Relaxed structures: In0.875Ga0.125As/In0.3125Al0.6875As on InAs0.5625P0.4375(001)

Each layer is strained to the substrate's lattice, and an alloy is one quasirandom cell.

Bulk In0.875Ga0.125As, strained in its (001) plane (16 As, 2 Ga and 14 In atoms), relaxed in r2SCAN+rVV10:
32
Lattice="8.4825 0 0 0 8.4825 0 0 0 12.1362" pbc="T T T"
Ga 4.264 4.261 0.728
In 8.468 4.261 0.731
In 4.259 8.464 0.73
In 8.464 8.459 0.73
As 6.265 4.242 2.185
As 2.223 4.255 2.156
As 2.12 8.475 2.246
As 6.362 0.001 2.276
In 2.139 2.145 3.763
In 6.344 2.143 3.771
In 2.138 6.342 3.757
In 6.344 6.34 3.763
As 4.251 2.121 5.339
As 8.473 2.13 5.31
As 0 6.352 5.281
As 4.24 6.362 5.31
In 8.459 4.259 6.849
In 4.263 4.259 6.856
In 4.261 8.465 6.862
In 8.458 8.464 6.856
As 2.119 4.241 8.344
As 2.128 0.001 8.373
As 6.361 4.338 8.434
As 6.348 8.381 8.463
In 2.144 2.139 9.89
In 6.342 2.135 9.888
In 2.139 6.344 9.89
Ga 6.343 6.34 9.891
As 8.384 6.359 11.29
As 0.002 2.119 11.378
As 4.336 6.267 11.378
As 4.244 2.219 11.465

Bulk In0.3125Al0.6875As, strained in its (001) plane (11 Al, 16 As and 5 In atoms), relaxed in r2SCAN+rVV10:
32
Lattice="8.4825 0 0 0 8.4825 0 0 0 11.1448" pbc="T T T"
In 0.005 4.276 0.701
Al 4.241 4.275 0.696
In 0.006 8.445 0.696
In 4.236 8.449 0.692
As 6.264 4.355 2.117
As 2.221 4.242 2.179
As 6.362 8.377 2.206
As 2.123 0.002 2.266
Al 2.137 2.137 3.564
In 6.347 2.143 3.565
Al 2.138 6.347 3.555
Al 6.346 6.346 3.559
As 8.473 6.348 4.879
As 4.251 6.362 4.906
As 0.099 2.129 4.988
As 4.141 2.121 5.015
Al -0.001 4.269 6.263
Al 4.24 4.271 6.268
Al -0.001 8.45 6.268
Al 4.24 8.452 6.273
As 2.12 4.349 7.549
As 6.349 0.001 7.633
As 6.361 4.239 7.607
As 2.13 8.375 7.576
In 2.14 2.136 8.983
Al 6.344 2.137 8.983
Al 2.135 6.346 8.976
Al 6.345 6.345 8.97
As 0.008 6.359 10.245
As 4.23 6.262 10.333
As 8.382 2.12 10.36
As 4.342 2.219 10.447

A superlattice of the two layers (15 Al, 48 As, 3 Ga and 30 In atoms), relaxed in r2SCAN:
96
Lattice="8.4825 0 0 0 8.4825 0 0 0 34.9215" pbc="T T T"
In 0.032 8.463 0.734
In 0.028 4.255 0.795
Ga 4.207 4.255 0.805
In 4.21 8.467 0.796
As 6.264 4.237 2.191
As 6.379 0.005 2.254
As 2.214 4.247 2.27
As 2.103 8.481 2.335
In 2.133 2.138 3.85
In 6.348 2.137 3.778
In 2.132 6.348 3.832
In 6.347 6.347 3.762
As 4.261 6.365 5.339
As 8.46 6.352 5.316
As 4.272 2.117 5.376
As 8.451 2.129 5.353
In 4.271 4.261 6.887
In 8.449 4.26 6.881
In 4.269 8.462 6.894
In 8.448 8.461 6.887
As 2.125 0 8.388
As 2.116 4.241 8.366
As 6.363 4.339 8.471
As 6.349 8.379 8.493
In 2.137 2.133 9.909
In 6.349 2.13 9.909
In 2.132 6.349 9.909
Ga 6.346 6.345 9.916
As 8.38 6.373 11.32
As 8.481 2.101 11.408
As 4.337 6.273 11.381
As 4.247 2.212 11.467
Ga 4.271 4.26 12.844
In 8.458 4.26 12.869
In 4.268 8.464 12.871
In 8.451 8.457 12.927
As 2.231 4.258 14.246
As 6.254 4.243 14.318
As 2.145 8.475 14.397
As 6.332 0 14.471
In 2.172 2.174 15.863
In 6.31 2.171 15.934
In 2.171 6.316 15.865
In 6.307 6.314 15.934
As 0.021 2.148 17.372
As 0.027 6.334 17.354
As 4.218 2.235 17.527
As 4.206 6.25 17.511
In 0.037 4.253 18.927
Al 4.21 4.254 18.95
In 0.04 8.471 18.869
In 4.206 8.474 18.924
As 6.271 4.333 20.313
As 2.215 4.239 20.441
As 6.378 8.394 20.373
As 2.108 0.006 20.503
Al 6.352 6.351 21.728
Al 2.134 2.133 21.799
In 6.354 2.136 21.772
Al 2.133 6.353 21.782
As 4.266 6.365 23.095
As 8.461 6.351 23.077
As 0.094 2.128 23.203
As 4.151 2.119 23.223
Al 4.248 4.275 24.462
Al 8.478 4.272 24.458
Al 8.478 8.448 24.462
Al 4.248 8.45 24.466
As 2.119 4.351 25.733
As 6.352 0.001 25.819
As 6.366 4.24 25.8
As 2.131 8.374 25.753
Al 6.352 6.351 27.146
In 2.136 2.131 27.16
Al 6.351 2.132 27.163
Al 2.133 6.351 27.15
As 0.009 6.375 28.423
As 8.381 2.104 28.549
As 4.234 6.267 28.485
As 4.347 2.214 28.609
In 0.005 4.281 29.998
Al 4.248 4.28 29.976
In 4.245 8.443 29.992
In 0.003 8.438 30.054
As 2.233 4.248 31.438
As 6.258 4.369 31.4
As 6.336 8.366 31.552
As 2.156 8.481 31.586
Al 2.165 2.166 32.833
Al 2.162 6.321 32.84
In 6.319 2.171 32.853
Al 6.322 6.318 32.891
As 0.015 6.329 34.106
As 0.111 2.146 34.173
As 4.131 2.223 34.318
As 4.224 6.259 34.251
